Relaxed structures from a DFT study of these cases:
- Hf(NO3)4 adsorbed on a full inhibitor layer of acetic acid (bound by AcOH → C2H3O2* + ½ H2; 7.6 per nm²) on bare Ru(0001)
- the reaction Hf(NO3)4 → HfN4O12* (with its ring open) at a full inhibitor layer of acetic acid (bound by AcOH → C2H3O2* + ½ H2; 7.6 per nm²) on bare Ru(0001)
- the reaction [C2H3O2]* + Hf(NO3)4 → NO3* + [C2H3O2]Hf(NO3)3* at a full inhibitor layer of acetic acid (bound by AcOH → C2H3O2* + ½ H2; 7.6 per nm²) on bare Ru(0001)
- Hf(NO3)4 adsorbed on a full inhibitor layer of acetic acid (bound by AcOH → C2H3O2* + ½ H2; 7.6 per nm²), less one molecule per cell, on bare Ru(0001)
- the reaction Hf(NO3)4 → HfN4O12* (with its ring open) at a full inhibitor layer of acetic acid (bound by AcOH → C2H3O2* + ½ H2; 7.6 per nm²), less one molecule per cell, on bare Ru(0001)

They can include metastable forms and reference structures, such as a clean host or a free molecule. Learned potentials proposed many of the starting structures, and made any amorphous part.

A slab (C24H36O24Ru100), relaxed in r2SCAN+rVV10 with the first 50 atoms held:
184
Lattice="13.485 0 0 -6.7425 11.6784 0 0 0 25" pbc="T T F"
Ru 0 1.557 6
Ru 2.697 1.557 6
Ru 5.394 1.557 6
Ru 8.091 1.557 6
Ru 10.788 1.557 6
Ru -1.349 3.893 6
Ru 1.348 3.893 6
Ru 4.045 3.893 6
Ru 6.742 3.893 6
Ru 9.439 3.893 6
Ru -2.697 6.229 6
Ru 0 6.229 6
Ru 2.697 6.229 6
Ru 5.394 6.229 6
Ru 8.091 6.229 6
Ru -4.046 8.564 6
Ru -1.349 8.564 6
Ru 1.348 8.564 6
Ru 4.045 8.564 6
Ru 6.742 8.564 6
Ru -5.394 10.9 6
Ru -2.697 10.9 6
Ru 0 10.9 6
Ru 2.697 10.9 6
Ru 5.394 10.9 6
Ru 1.348 0.779 8.126
Ru 4.045 0.779 8.126
Ru 6.742 0.779 8.126
Ru 9.439 0.779 8.126
Ru 12.136 0.779 8.126
Ru 0 3.114 8.126
Ru 2.697 3.114 8.126
Ru 5.394 3.114 8.126
Ru 8.091 3.114 8.126
Ru 10.788 3.114 8.126
Ru -1.349 5.45 8.126
Ru 1.348 5.45 8.126
Ru 4.045 5.45 8.126
Ru 6.742 5.45 8.126
Ru 9.439 5.45 8.126
Ru -2.697 7.786 8.126
Ru 0 7.786 8.126
Ru 2.697 7.786 8.126
Ru 5.394 7.786 8.126
Ru 8.091 7.786 8.126
Ru -4.046 10.121 8.126
Ru -1.349 10.121 8.126
Ru 1.348 10.121 8.126
Ru 4.045 10.121 8.126
Ru 6.742 10.121 8.126
Ru 0.005 1.564 10.243
Ru -2.703 6.226 10.244
Ru 2.689 6.226 10.247
Ru 5.388 6.225 10.248
Ru -4.046 8.558 10.247
Ru 4.047 8.565 10.245
Ru 6.747 8.562 10.248
Ru -5.394 10.899 10.245
Ru 5.395 10.906 10.24
Ru 2.703 1.553 10.257
Ru 5.4 1.553 10.262
Ru 8.09 1.554 10.261
Ru 10.787 1.561 10.261
Ru -1.349 3.891 10.257
Ru 1.351 3.898 10.255
Ru 4.052 3.89 10.25
Ru 6.748 3.894 10.26
Ru 9.438 3.887 10.267
Ru -0.003 6.231 10.253
Ru 8.088 6.227 10.254
Ru -1.349 8.568 10.258
Ru 1.352 8.567 10.254
Ru -2.697 10.895 10.262
Ru -0.006 10.898 10.264
Ru 2.698 10.904 10.261
Ru 5.419 7.797 12.248
Ru 1.351 0.74 12.286
Ru 6.772 0.748 12.309
Ru 4.067 0.786 12.309
Ru 9.487 0.789 12.32
Ru 12.139 0.777 12.277
Ru 0.036 3.11 12.295
Ru 2.675 3.122 12.29
Ru 5.392 3.084 12.3
Ru 8.096 3.126 12.308
Ru 10.818 3.141 12.312
Ru -1.372 5.443 12.282
Ru 4.045 5.447 12.282
Ru 9.393 5.447 12.304
Ru 1.337 5.484 12.301
Ru 6.687 5.482 12.303
Ru -2.702 7.789 12.285
Ru 0.023 7.774 12.291
Ru 2.74 7.808 12.291
Ru 8.075 7.791 12.278
Ru -4.095 10.121 12.288
Ru -1.383 10.089 12.321
Ru 1.338 10.134 12.301
Ru 4.071 10.093 12.284
Ru 6.729 10.098 12.253
O 1.311 0.476 14.335
O 12.031 0.729 14.308
O 5.306 2.89 14.345
O 2.487 3.129 14.341
O 8.123 3.336 14.341
O -1.458 5.328 14.325
O 9.127 5.344 14.35
O 4.155 5.497 14.324
O 0.159 7.64 14.332
O -2.688 7.919 14.311
O 4.193 9.842 14.338
O -4.435 10.156 14.334
O 6.928 0.553 14.356
O 9.79 0.798 14.39
O 4.179 0.946 14.371
O 0.251 3.072 14.352
O 11 3.339 14.389
O 1.29 5.706 14.36
O 6.383 5.686 14.364
O 2.992 7.958 14.357
O -1.588 9.874 14.377
O 1.269 10.271 14.363
C 10.931 0.752 14.932
C 4.754 1.918 14.936
C 1.372 3.053 14.929
C -1.951 4.343 14.939
C 8.535 4.38 14.926
C 5.251 5.631 14.935
C 0.766 6.706 14.925
C -2.195 8.907 14.931
C 3.613 8.89 14.946
C -5.021 11.113 14.928
C 0.724 11.252 14.943
C 11.041 0.718 16.423
C 4.806 1.943 16.433
C 1.401 2.934 16.421
C -1.888 4.419 16.434
C 8.329 4.451 16.403
C 5.199 5.782 16.421
C 0.84 6.804 16.417
C -2.347 8.896 16.415
C 3.734 8.865 16.43
C -5.295 10.963 16.383
C 0.684 11.257 16.439
H 7.381 3.972 16.637
H 7.651 10.023 16.552
H 11.729 1.503 16.736
H 5.849 2.006 16.742
H 2.096 2.146 16.702
H -0.844 4.511 16.729
H 8.355 5.489 16.745
H 4.17 5.925 16.74
H 5.822 6.625 16.727
H 0.972 7.846 16.702
H -3.329 8.488 16.677
H 4.792 8.831 16.732
H 4.748 11.448 16.722
H 0.863 0.123 16.751
H 7.77 0.545 16.807
H 0.413 2.704 16.811
H 4.297 2.839 16.79
H 1.763 3.872 16.848
H -2.419 5.315 16.761
H 1.654 6.195 16.804
H -0.103 6.458 16.842
H -1.577 8.244 16.836
H 3.324 9.79 16.836
H -2.212 9.897 16.82
H -0.352 11.124 16.751
H 10.075 0.848 16.904
H 4.342 1.055 16.857
H 11.168 3.539 16.901
H 9.107 3.87 16.899
H 5.598 4.885 16.893
H 3.209 8.016 16.853
H 1.288 10.454 16.85
H -4.358 10.879 16.936
O 8.185 7.682 17.026
O 6.429 8.72 17.948
C 7.447 7.981 18
H 7.235 6.414 19.443
H 8.85 7.129 19.425
C 7.786 7.356 19.353
H 7.472 7.998 20.175

A slab (C22H33HfN4O34Ru100), relaxed in r2SCAN+rVV10 with the first 50 atoms held:
194
Lattice="13.485 0 0 -6.7425 11.6784 0 0 0 30" pbc="T T F"
Ru 0 1.557 6
Ru 2.697 1.557 6
Ru 5.394 1.557 6
Ru 8.091 1.557 6
Ru 10.788 1.557 6
Ru -1.349 3.893 6
Ru 1.348 3.893 6
Ru 4.045 3.893 6
Ru 6.742 3.893 6
Ru 9.439 3.893 6
Ru -2.697 6.229 6
Ru 0 6.229 6
Ru 2.697 6.229 6
Ru 5.394 6.229 6
Ru 8.091 6.229 6
Ru -4.046 8.564 6
Ru -1.349 8.564 6
Ru 1.348 8.564 6
Ru 4.045 8.564 6
Ru 6.742 8.564 6
Ru -5.394 10.9 6
Ru -2.697 10.9 6
Ru 0 10.9 6
Ru 2.697 10.9 6
Ru 5.394 10.9 6
Ru 1.348 0.779 8.126
Ru 4.045 0.779 8.126
Ru 6.742 0.779 8.126
Ru 9.439 0.779 8.126
Ru 12.136 0.779 8.126
Ru 0 3.114 8.126
Ru 2.697 3.114 8.126
Ru 5.394 3.114 8.126
Ru 8.091 3.114 8.126
Ru 10.788 3.114 8.126
Ru -1.349 5.45 8.126
Ru 1.348 5.45 8.126
Ru 4.045 5.45 8.126
Ru 6.742 5.45 8.126
Ru 9.439 5.45 8.126
Ru -2.697 7.786 8.126
Ru 0 7.786 8.126
Ru 2.697 7.786 8.126
Ru 5.394 7.786 8.126
Ru 8.091 7.786 8.126
Ru -4.046 10.121 8.126
Ru -1.349 10.121 8.126
Ru 1.348 10.121 8.126
Ru 4.045 10.121 8.126
Ru 6.742 10.121 8.126
Ru 0.004 1.562 10.246
Ru -2.704 6.227 10.249
Ru 2.69 6.224 10.248
Ru 5.388 6.225 10.247
Ru -4.045 8.557 10.247
Ru 4.048 8.565 10.241
Ru 6.746 8.562 10.244
Ru -5.394 10.899 10.244
Ru 5.396 10.907 10.24
Ru 2.703 1.553 10.259
Ru 5.399 1.553 10.263
Ru 8.089 1.555 10.259
Ru 10.79 1.56 10.261
Ru -1.349 3.892 10.257
Ru 1.352 3.897 10.255
Ru 4.052 3.89 10.253
Ru 6.747 3.895 10.261
Ru 9.438 3.889 10.268
Ru -0.002 6.23 10.254
Ru 8.088 6.227 10.254
Ru -1.35 8.566 10.259
Ru 1.351 8.567 10.253
Ru -2.699 10.895 10.261
Ru -0.005 10.898 10.263
Ru 2.698 10.903 10.259
Ru 5.425 7.8 12.244
Ru 6.729 10.092 12.25
Ru 1.35 0.738 12.289
Ru 6.773 0.747 12.309
Ru 4.066 0.785 12.309
Ru 9.485 0.789 12.311
Ru 12.14 0.775 12.286
Ru 0.036 3.11 12.294
Ru 2.677 3.122 12.292
Ru 5.393 3.083 12.302
Ru 8.096 3.125 12.306
Ru 10.818 3.141 12.311
Ru -1.372 5.444 12.284
Ru 4.047 5.449 12.285
Ru 1.337 5.482 12.302
Ru 6.689 5.488 12.31
Ru 9.393 5.45 12.309
Ru -2.704 7.79 12.294
Ru 0.023 7.774 12.291
Ru 2.739 7.806 12.283
Ru 8.068 7.794 12.271
Ru -4.096 10.116 12.291
Ru -1.379 10.091 12.313
Ru 1.341 10.134 12.3
Ru 4.074 10.092 12.284
O 12.012 0.735 14.333
O 0.252 3.069 14.349
O 2.488 3.125 14.347
O 8.133 3.323 14.346
O -1.453 5.327 14.33
O 4.155 5.482 14.338
O 0.164 7.64 14.339
O -2.674 7.935 14.343
O 1.324 0.478 14.353
O 6.929 0.547 14.36
O 9.769 0.817 14.371
O 4.181 0.935 14.378
O 5.309 2.88 14.353
O 11.008 3.338 14.394
O 9.129 5.34 14.375
O 1.292 5.704 14.367
O 6.387 5.665 14.395
O 2.991 7.947 14.353
O 4.186 9.839 14.351
O -1.554 9.883 14.371
O -4.413 10.157 14.36
O 1.281 10.27 14.368
C 10.901 0.793 14.933
C 4.764 1.904 14.943
C 1.372 3.044 14.93
C -1.92 4.33 14.943
C 8.558 4.355 14.934
C 5.251 5.576 14.95
C 0.772 6.705 14.931
C -2.142 8.916 14.935
C 3.622 8.869 14.934
C -4.982 11.128 14.938
C 0.729 11.248 14.946
C 10.941 0.808 16.429
C 4.83 1.919 16.44
C 1.388 2.909 16.421
C -1.799 4.375 16.436
C 8.399 4.374 16.424
C 5.197 5.614 16.449
C 0.858 6.815 16.424
C 3.758 8.812 16.423
C -2.204 8.933 16.433
C -5.187 11.03 16.42
C 0.691 11.256 16.444
H 5.871 2.035 16.743
H 2.137 2.177 16.71
H 7.45 3.912 16.681
H -0.754 4.531 16.69
H 1.11 7.84 16.693
H 4.788 9.03 16.703
H -5.154 9.989 16.734
H -6.141 11.483 16.687
H 7.878 0.504 16.811
H 11.883 1.225 16.777
H 10.098 1.368 16.829
H 0.417 2.599 16.797
H 4.269 2.776 16.814
H 5.564 4.666 16.839
H -2.365 5.23 16.809
H 8.457 5.386 16.816
H 4.172 5.755 16.782
H 1.601 6.128 16.824
H 5.849 6.401 16.83
H 3.454 7.844 16.809
H -2.894 8.174 16.795
H -1.205 8.745 16.829
H -2.516 9.921 16.771
H -0.351 11.232 16.763
H 4.131 11.461 16.796
H 4.423 1.003 16.864
H 11.334 3.46 16.901
H 9.185 3.765 16.871
H 1.668 3.864 16.87
H -0.117 6.589 16.857
H 3.124 9.582 16.864
H 1.213 10.4 16.862
H -4.394 11.581 16.931
O 7.801 7.356 18.421
O 6.495 9.127 18.433
N 7.186 8.19 19.017
O 12.985 0.251 19.209
O 1.461 1.249 19.259
O 3.995 10.419 19.267
O 2.341 8.974 19.38
N 0.734 0.366 19.599
N 3.442 9.32 19.684
O 7.13 8.276 20.303
Hf 5.883 10.075 20.312
O -5.66 11.08 20.394
O 4.233 8.642 20.456
O 5.022 11.386 21.822
O 6.192 9.683 22.423
N 5.506 10.71 22.825
O 5.34 10.998 23.964

A slab (C22H33HfN4O34Ru100), relaxed in r2SCAN+rVV10 with the first 50 atoms held:
194
Lattice="13.485 0 0 -6.7425 11.6784 0 0 0 30" pbc="T T F"
Ru 0 1.557 6
Ru 2.697 1.557 6
Ru 5.394 1.557 6
Ru 8.091 1.557 6
Ru 10.788 1.557 6
Ru -1.349 3.893 6
Ru 1.348 3.893 6
Ru 4.045 3.893 6
Ru 6.742 3.893 6
Ru 9.439 3.893 6
Ru -2.697 6.229 6
Ru 0 6.229 6
Ru 2.697 6.229 6
Ru 5.394 6.229 6
Ru 8.091 6.229 6
Ru -4.046 8.564 6
Ru -1.349 8.564 6
Ru 1.348 8.564 6
Ru 4.045 8.564 6
Ru 6.742 8.564 6
Ru -5.394 10.9 6
Ru -2.697 10.9 6
Ru 0 10.9 6
Ru 2.697 10.9 6
Ru 5.394 10.9 6
Ru 1.348 0.779 8.126
Ru 4.045 0.779 8.126
Ru 6.742 0.779 8.126
Ru 9.439 0.779 8.126
Ru 12.136 0.779 8.126
Ru 0 3.114 8.126
Ru 2.697 3.114 8.126
Ru 5.394 3.114 8.126
Ru 8.091 3.114 8.126
Ru 10.788 3.114 8.126
Ru -1.349 5.45 8.126
Ru 1.348 5.45 8.126
Ru 4.045 5.45 8.126
Ru 6.742 5.45 8.126
Ru 9.439 5.45 8.126
Ru -2.697 7.786 8.126
Ru 0 7.786 8.126
Ru 2.697 7.786 8.126
Ru 5.394 7.786 8.126
Ru 8.091 7.786 8.126
Ru -4.046 10.121 8.126
Ru -1.349 10.121 8.126
Ru 1.348 10.121 8.126
Ru 4.045 10.121 8.126
Ru 6.742 10.121 8.126
Ru 2.687 6.224 10.247
Ru 5.387 6.224 10.249
Ru -4.049 8.557 10.244
Ru 4.049 8.568 10.244
Ru 6.742 8.56 10.242
Ru -2.694 10.901 10.248
Ru 5.4 10.904 10.249
Ru 0.009 1.559 10.259
Ru 2.701 1.556 10.258
Ru 5.398 1.552 10.261
Ru 8.089 1.557 10.259
Ru 10.791 1.563 10.262
Ru -1.349 3.89 10.26
Ru 1.35 3.898 10.259
Ru 4.05 3.889 10.252
Ru 6.748 3.894 10.26
Ru 9.44 3.89 10.271
Ru -2.703 6.228 10.252
Ru -0.003 6.232 10.256
Ru 8.091 6.225 10.253
Ru -1.349 8.565 10.257
Ru 1.349 8.567 10.253
Ru -5.399 10.9 10.251
Ru -0.003 10.898 10.263
Ru 2.699 10.904 10.258
Ru 5.412 7.789 12.245
Ru -4.055 10.109 12.244
Ru 1.358 0.726 12.305
Ru 6.771 0.749 12.308
Ru 4.06 0.783 12.306
Ru 9.48 0.793 12.307
Ru 12.132 0.781 12.294
Ru 0.036 3.108 12.301
Ru 2.674 3.122 12.295
Ru 5.392 3.084 12.3
Ru 8.094 3.127 12.307
Ru 10.818 3.142 12.316
Ru -1.372 5.444 12.285
Ru 4.043 5.448 12.28
Ru 1.334 5.486 12.308
Ru 6.69 5.484 12.303
Ru 9.395 5.453 12.311
Ru -2.715 7.796 12.294
Ru 0.018 7.778 12.293
Ru 2.735 7.807 12.284
Ru 8.084 7.79 12.265
Ru -1.383 10.098 12.307
Ru 1.341 10.135 12.299
Ru 4.064 10.099 12.282
Ru 6.765 10.102 12.288
O 11.987 0.761 14.347
O 8.125 3.333 14.35
O -1.46 5.34 14.332
O 4.148 5.475 14.328
O 0.135 7.648 14.341
O 4.134 9.876 14.339
O 1.374 0.377 14.384
O 6.922 0.553 14.359
O 9.744 0.834 14.367
O 4.18 0.939 14.366
O 5.304 2.885 14.352
O 0.252 3.049 14.364
O 2.486 3.12 14.351
O 11.002 3.351 14.402
O 9.121 5.35 14.376
O 1.278 5.718 14.375
O 6.376 5.7 14.387
O 2.995 7.95 14.353
O -2.77 8.001 14.359
O -1.613 9.925 14.375
O 7.039 10.086 14.353
O 1.262 10.269 14.367
C 10.871 0.82 14.937
C 4.755 1.906 14.936
C 1.375 3.035 14.94
C -1.929 4.346 14.948
C 8.549 4.367 14.936
C 5.24 5.586 14.941
C 0.75 6.717 14.936
C 3.611 8.889 14.928
C -2.204 8.966 14.948
C 0.719 11.252 14.943
C -5.881 11.05 14.95
C 10.892 0.859 16.434
C 4.809 1.913 16.434
C 1.401 2.907 16.433
C -1.815 4.404 16.442
C 8.385 4.393 16.425
C 5.174 5.609 16.438
C 0.835 6.837 16.428
C 3.792 8.819 16.411
C -2.259 8.993 16.446
C -5.812 10.956 16.446
C 0.689 11.264 16.441
H 5.85 2.008 16.747
H 2.132 2.153 16.711
H 7.42 3.963 16.68
H -0.771 4.562 16.701
H 1.135 7.853 16.681
H 4.841 9.002 16.651
H -5.655 9.918 16.741
H 7.894 0.505 16.802
H 4.379 1.001 16.844
H 11.832 1.277 16.787
H 10.052 1.443 16.807
H 0.423 2.632 16.818
H 4.262 2.778 16.81
H 5.497 4.641 16.819
H -2.383 5.262 16.806
H 8.477 5.405 16.812
H 4.148 5.778 16.756
H 1.543 6.125 16.847
H 5.842 6.374 16.836
H 3.479 7.86 16.803
H -2.835 8.154 16.826
H -1.241 8.957 16.836
H -2.707 9.933 16.775
H -0.349 11.257 16.771
H 4.062 11.523 16.826
H -5.029 11.597 16.843
H 11.313 3.494 16.913
H 9.15 3.761 16.876
H 1.719 3.856 16.872
H -0.154 6.669 16.857
H 3.206 9.603 16.893
H 1.204 10.398 16.851
H 6.712 11.279 16.853
O 8.754 7.427 18.325
O 6.652 8.08 18.395
N 7.769 7.7 18.946
O 3.49 5.291 19.29
O 3.891 7.454 19.259
O 4.736 10.046 19.283
O 12.413 0.355 19.402
N 4.146 6.233 19.62
N 5.64 10.879 19.702
O 7.683 7.654 20.234
Hf 5.603 8.316 20.305
O 5.203 6.162 20.368
O 6.509 10.304 20.473
O 4.143 8.765 21.859
O 6.117 8.11 22.404
N 4.953 8.485 22.838
O 4.662 8.562 23.985

A slab (C22H33HfN4O34Ru100), relaxed in r2SCAN+rVV10 with the first 50 atoms held:
194
Lattice="13.485 0 0 -6.7425 11.6784 0 0 0 30" pbc="T T F"
Ru 0 1.557 6
Ru 2.697 1.557 6
Ru 5.394 1.557 6
Ru 8.091 1.557 6
Ru 10.788 1.557 6
Ru -1.349 3.893 6
Ru 1.348 3.893 6
Ru 4.045 3.893 6
Ru 6.742 3.893 6
Ru 9.439 3.893 6
Ru -2.697 6.229 6
Ru 0 6.229 6
Ru 2.697 6.229 6
Ru 5.394 6.229 6
Ru 8.091 6.229 6
Ru -4.046 8.564 6
Ru -1.349 8.564 6
Ru 1.348 8.564 6
Ru 4.045 8.564 6
Ru 6.742 8.564 6
Ru -5.394 10.9 6
Ru -2.697 10.9 6
Ru 0 10.9 6
Ru 2.697 10.9 6
Ru 5.394 10.9 6
Ru 1.348 0.779 8.126
Ru 4.045 0.779 8.126
Ru 6.742 0.779 8.126
Ru 9.439 0.779 8.126
Ru 12.136 0.779 8.126
Ru 0 3.114 8.126
Ru 2.697 3.114 8.126
Ru 5.394 3.114 8.126
Ru 8.091 3.114 8.126
Ru 10.788 3.114 8.126
Ru -1.349 5.45 8.126
Ru 1.348 5.45 8.126
Ru 4.045 5.45 8.126
Ru 6.742 5.45 8.126
Ru 9.439 5.45 8.126
Ru -2.697 7.786 8.126
Ru 0 7.786 8.126
Ru 2.697 7.786 8.126
Ru 5.394 7.786 8.126
Ru 8.091 7.786 8.126
Ru -4.046 10.121 8.126
Ru -1.349 10.121 8.126
Ru 1.348 10.121 8.126
Ru 4.045 10.121 8.126
Ru 6.742 10.121 8.126
Ru 8.091 1.55 10.232
Ru 0.002 1.564 10.234
Ru 2.702 1.558 10.243
Ru 5.395 1.556 10.243
Ru 1.35 3.895 10.245
Ru 4.047 3.893 10.238
Ru 6.742 3.905 10.243
Ru -0.007 6.231 10.249
Ru 2.695 6.228 10.235
Ru 4.052 8.562 10.234
Ru -5.39 10.898 10.247
Ru -0.01 10.893 10.245
Ru 5.393 10.899 10.23
Ru 10.789 1.562 10.25
Ru -1.347 3.895 10.254
Ru 9.447 3.898 10.258
Ru -2.711 6.229 10.271
Ru 5.395 6.231 10.258
Ru 8.089 6.239 10.3
Ru -4.055 8.547 10.288
Ru 6.767 8.546 10.26
Ru -1.356 8.559 10.262
Ru 1.35 8.566 10.25
Ru -2.704 10.89 10.255
Ru 2.688 10.906 10.251
Ru 8.084 3.102 12.232
Ru 1.346 0.753 12.261
Ru 4.068 0.789 12.282
Ru 6.768 0.751 12.27
Ru 9.486 0.799 12.303
Ru 12.14 0.768 12.261
Ru 0.042 3.11 12.29
Ru 2.682 3.124 12.278
Ru 5.387 3.09 12.274
Ru 10.83 3.131 12.301
Ru -1.367 5.44 12.291
Ru 6.681 5.448 12.342
Ru 1.342 5.478 12.275
Ru 4.044 5.457 12.269
Ru -2.681 7.794 12.336
Ru 0.033 7.766 12.293
Ru 2.735 7.804 12.278
Ru 5.427 7.821 12.333
Ru -4.083 10.149 12.319
Ru -1.376 10.1 12.288
Ru 1.318 10.141 12.291
Ru 4.01 10.115 12.27
Ru 6.726 10.105 12.264
Ru 9.396 5.407 12.36
Ru 8.15 7.75 12.472
O 8.069 3.086 14.208
N 5.847 8.467 14.167
O 6.445 9.606 14.248
O 1.347 0.6 14.279
O 6.934 0.618 14.308
O 12.041 0.7 14.277
O 4.226 0.93 14.336
O 5.318 2.877 14.314
O 0.289 3.106 14.348
O 2.528 3.144 14.336
O -1.451 5.309 14.334
O 4.122 5.468 14.283
O 1.32 5.656 14.315
O 0.211 7.593 14.343
O 2.87 7.962 14.327
O -1.458 9.96 14.314
O 3.833 9.972 14.342
O 9.804 0.857 14.382
O 11.073 3.288 14.37
O 6.354 5.369 14.438
O -2.492 7.976 14.392
O 1.216 10.315 14.363
O -4.212 10.391 14.384
O 9.117 5.05 14.469
O 8.257 7.694 14.455
C 10.95 0.762 14.913
C 4.836 1.875 14.909
C 1.411 3.143 14.924
C 8.616 3.981 14.912
C -1.894 4.293 14.938
C 5.191 5.33 14.941
C 0.816 6.645 14.915
C -1.868 8.929 14.931
C 3.303 8.986 14.925
C 0.752 11.348 14.922
C -4.694 11.431 14.912
O 5.773 7.856 15.276
C 2.279 0.087 16.346
Hf 7.742 7.853 16.288
C 11.106 0.722 16.398
H 2.417 1.155 16.403
C 5.019 1.819 16.394
H 8.869 2.522 16.374
C 1.417 3.231 16.421
C 8.636 3.584 16.352
C -1.786 4.322 16.428
C 4.989 5.156 16.412
C 0.939 6.653 16.407
C -1.496 8.87 16.374
H -0.412 8.932 16.404
C 3.229 8.989 16.414
C 0.849 11.475 16.41
H 5.994 2.23 16.641
H 4.026 4.674 16.565
H 7.661 0.845 16.681
H 11.736 1.559 16.695
H 1.144 4.243 16.701
H -0.736 4.314 16.692
H 1.878 6.187 16.697
H 2.186 9.018 16.712
H -3.594 11.259 16.733
H 4.921 11.503 16.664
H 4.929 0.801 16.756
H 2.406 3.043 16.823
H 7.648 3.733 16.783
H -2.225 5.247 16.799
H 0.102 6.106 16.839
H 0.894 7.656 16.806
H -1.843 7.953 16.842
H 3.663 8.072 16.808
O -4.154 9.163 16.821
H 3.736 9.85 16.83
H 1.709 10.937 16.791
H 10.161 0.758 16.931
H 4.269 2.433 16.891
H 0.697 2.537 16.851
H 11.227 3.465 16.891
H 9.368 4.117 16.93
H 5.786 4.584 16.871
H 4.961 6.134 16.893
H -1.895 9.728 16.907
H -0.049 11.064 16.87
H -5.338 11.497 16.938
O 6.759 9.763 16.997
O 9.505 6.621 17.082
O 7.508 6.031 17.54
N 8.749 5.968 17.876
O 5.929 7.992 17.869
N 5.957 9.252 17.872
N -4.172 9.194 18.127
O 5.301 9.945 18.609
O 8.441 8.473 18.654
O -3.388 9.89 18.726
O 9.14 5.35 18.823
